Relaxed crystal structures

PbBiFeTiO6 (Imm2), relaxed in r2SCAN+U:
{"group": "Imm2", "cell": {"a": 5.389, "b": 5.4, "c": 9.185}, "sites": [["Pb", "2a", 0, 0, 0], ["Bi", "2a", 0, 0, 0.4675], ["Fe", "2b", 0, 0.5, 0.2565], ["Ti", "2b", 0, 0.5, 0.774], ["O", "2b", 0, 0.5, 0.0577], ["O", "2b", 0, 0.5, 0.5841], ["O", "8e", 0.2444, 0.2447, 0.327]]}

GdFeTiO5 (Pbam), relaxed in r2SCAN+U:
{"group": "Pbam", "cell": {"a": 7.407, "b": 8.681, "c": 5.843}, "sites": [["Gd", "4g", 0.1321, 0.1688, 0], ["Ti", "4f", 0, 0.5, 0.2502], ["Fe", "4h", 0.3916, 0.3554, 0.5], ["O", "4e", 0, 0, 0.2713], ["O", "4g", 0.1631, 0.4434, 0], ["O", "4h", 0.1526, 0.4274, 0.5], ["O", "8i", 0.393, 0.2052, 0.2441]]}

CaGdAlTiO6 (Pc), relaxed in r2SCAN+U:
{"group": "Pn", "cell": {"a": 7.53, "b": 5.392, "c": 5.301, "beta": 90.08}, "sites": [["Gd", "2a", 0, 0.7975, 0.991], ["Ca", "2a", -0.0011, 0.2883, 0.5095], ["Ti", "2a", 0.25, 0.7453, 0.5013], ["Al", "2a", 0.7494, 0.7473, 0.5007], ["O", "2a", 0.0025, 0.2313, 0.0739], ["O", "2a", 0.9955, 0.7321, 0.42], ["O", "2a", 0.2097, 0.0381, 0.7193], ["O", "2a", 0.7884, 0.033, 0.7128], ["O", "2a", 0.2073, 0.5387, 0.7975], ["O", "2a", 0.7909, 0.5454, 0.7905]]}

GdCdAlTiO6 (Pc), relaxed in r2SCAN+U:
{"group": "Pn", "cell": {"a": 7.534, "b": 5.395, "c": 5.277, "beta": 90.06}, "sites": [["Gd", "2a", 0, 0.8033, 0.991], ["Cd", "2a", 0.9998, 0.2822, 0.5097], ["Ti", "2a", 0.249, 0.737, 0.5018], ["Al", "2a", 0.75, 0.7452, 0.5011], ["O", "2a", 0.0035, 0.2297, 0.0872], ["O", "2a", 0.9963, 0.7256, 0.4194], ["O", "2a", 0.2065, 0.0442, 0.7139], ["O", "2a", 0.7926, 0.0386, 0.7072], ["O", "2a", 0.2049, 0.5403, 0.8008], ["O", "2a", 0.7946, 0.5474, 0.7932]]}

GdTiAsO6 (P312), relaxed in r2SCAN+U:
{"group": "P312", "cell": {"a": 5.008, "c": 4.927}, "sites": [["Gd", "1a", 0, 0, 0], ["Ti", "1d", "1/3", "2/3", 0.5], ["As", "1f", "2/3", "1/3", 0.5], ["O", "6l", 0.3801, 0.0184, 0.2888]]}

NaGdTiGeO6 (Pc), relaxed in r2SCAN+U:
{"group": "Pn", "cell": {"a": 7.521, "b": 5.376, "c": 5.286, "beta": 90.05}, "sites": [["Gd", "2a", 0, 0.8007, 0.991], ["Na", "2a", 0.9991, 0.2785, 0.5077], ["Ti", "2a", 0.2511, 0.7392, 0.5009], ["Ge", "2a", 0.7497, 0.7446, 0.5002], ["O", "2a", 0.0035, 0.2349, 0.0705], ["O", "2a", 0.9949, 0.7343, 0.4221], ["O", "2a", 0.2131, 0.0367, 0.7246], ["O", "2a", 0.7857, 0.0285, 0.7166], ["O", "2a", 0.2083, 0.5388, 0.801], ["O", "2a", 0.7907, 0.5468, 0.7906]]}

NaGdTiGeO6 (Pc), relaxed in r2SCANh:
{"group": "Pn", "cell": {"a": 7.495, "b": 5.356, "c": 5.271, "beta": 90.04}, "sites": [["Gd", "2a", 0, 0.7991, 0.991], ["Na", "2a", 0.9991, 0.2773, 0.507], ["Ti", "2a", 0.2511, 0.7391, 0.5005], ["Ge", "2a", 0.7496, 0.7449, 0.4998], ["O", "2a", 0.0032, 0.236, 0.0687], ["O", "2a", 0.995, 0.7352, 0.424], ["O", "2a", 0.2138, 0.0359, 0.7251], ["O", "2a", 0.7846, 0.0277, 0.7174], ["O", "2a", 0.2092, 0.5376, 0.7992], ["O", "2a", 0.7895, 0.5454, 0.7891]]}

GdCdAlTiO6 (Pc), relaxed in r2SCANh:
{"group": "Pn", "cell": {"a": 7.511, "b": 5.378, "c": 5.264, "beta": 90.04}, "sites": [["Gd", "2a", 0, 0.8029, 0.991], ["Cd", "2a", 0.9999, 0.2815, 0.5094], ["Ti", "2a", 0.2491, 0.7364, 0.5017], ["Al", "2a", 0.75, 0.7454, 0.5009], ["O", "2a", 0.0033, 0.2307, 0.0864], ["O", "2a", 0.9967, 0.7261, 0.4209], ["O", "2a", 0.207, 0.044, 0.7138], ["O", "2a", 0.7922, 0.0385, 0.7076], ["O", "2a", 0.2059, 0.54, 0.7996], ["O", "2a", 0.794, 0.5463, 0.7926]]}

GdMgAlTiO6 (Pc), relaxed in r2SCAN+U:
{"group": "Pn", "cell": {"a": 7.439, "b": 5.346, "c": 5.157, "beta": 90.2}, "sites": [["Gd", "2a", 0, 0.8052, 0.985], ["Mg", "2a", 0.9943, 0.3024, 0.5141], ["Ti", "2a", 0.2506, 0.7404, 0.498], ["Al", "2a", 0.7489, 0.7465, 0.4966], ["O", "2a", 0.0043, 0.2254, 0.1176], ["O", "2a", 0.9975, 0.7072, 0.4111], ["O", "2a", 0.1938, 0.0606, 0.6919], ["O", "2a", 0.8053, 0.0503, 0.685], ["O", "2a", 0.2, 0.5386, 0.7942], ["O", "2a", 0.8048, 0.539, 0.7826]]}

NaGdTiGeO6 (P21), relaxed in r2SCAN+U:
{"group": "P2_1", "cell": {"a": 5.294, "b": 5.336, "c": 7.617, "beta": 90.09}, "sites": [["Gd", "2a", 0.7425, 0.048, -0.0008], ["Na", "2a", 0.7542, 0.9869, 0.4995], ["Ti", "2a", 0.2425, 0.0102, 0.2723], ["Ge", "2a", 0.2478, 0.0107, 0.7455], ["O", "2a", 0.823, 0.4931, 0.005], ["O", "2a", 0.6845, 0.5231, 0.4926], ["O", "2a", 0.4751, 0.2898, 0.2025], ["O", "2a", 0.4629, 0.283, 0.7985], ["O", "2a", 0.0415, 0.7098, 0.2736], ["O", "2a", 0.0447, 0.7183, 0.7255]]}

NaGdTiGeO6 (P-1), relaxed in r2SCAN+U:
{"group": "P-1", "cell": {"a": 5.359, "b": 7.532, "c": 5.316, "alpha": 89.96, "beta": 90.64, "gamma": 89.83}, "sites": [["Gd", "2i", 0.0383, 0.2502, 0.9943], ["Na", "2i", 0.5272, 0.2505, 0.5092], ["Ti", "1b", 0, 0, 0.5], ["Ti", "1e", 0.5, 0.5, 0], ["Ge", "1g", 0, 0.5, 0.5], ["Ge", "1d", 0.5, 0, 0], ["O", "2i", 0.4912, 0.2458, 0.0717], ["O", "2i", 0.9797, 0.2542, 0.4275], ["O", "2i", 0.2764, 0.0449, 0.7309], ["O", "2i", 0.2682, 0.455, 0.7237], ["O", "2i", 0.7886, 0.0308, 0.7983], ["O", "2i", 0.7968, 0.47, 0.7876]]}

GdCdAlTiO6 (P21), relaxed in r2SCAN+U:
{"group": "P2_1", "cell": {"a": 5.284, "b": 5.366, "c": 7.565, "beta": 89.96}, "sites": [["Gd", "2a", 0.7394, 0.05, 0], ["Cd", "2a", 0.7561, 0.9712, 0.5003], ["Ti", "2a", 0.2488, 0.0059, 0.2616], ["Al", "2a", 0.2497, 0.0056, 0.7472], ["O", "2a", 0.8317, 0.4847, 0.0029], ["O", "2a", 0.6662, 0.533, 0.4944], ["O", "2a", 0.4663, 0.2894, 0.2008], ["O", "2a", 0.4606, 0.284, 0.8007], ["O", "2a", 0.0481, 0.697, 0.2867], ["O", "2a", 0.0552, 0.7037, 0.714]]}

GdCdAlTiO6 (P-1), relaxed in r2SCAN+U:
{"group": "P-1", "cell": {"a": 5.35, "b": 7.582, "c": 5.284, "alpha": 89.98, "beta": 89.61, "gamma": 89.76}, "sites": [["Gd", "2i", 0.0439, 0.2499, 0.9897], ["Cd", "2i", 0.5314, 0.2498, 0.5025], ["Ti", "1b", 0, 0, 0.5], ["Ti", "1e", 0.5, 0.5, 0], ["Al", "1g", 0, 0.5, 0.5], ["Al", "1d", 0.5, 0, 0], ["O", "2i", 0.4944, 0.2464, 0.0803], ["O", "2i", 0.9599, 0.2534, 0.4277], ["O", "2i", 0.2916, 0.0538, 0.714], ["O", "2i", 0.2857, 0.4465, 0.7083], ["O", "2i", 0.7982, 0.0274, 0.8069], ["O", "2i", 0.8055, 0.4733, 0.7987]]}
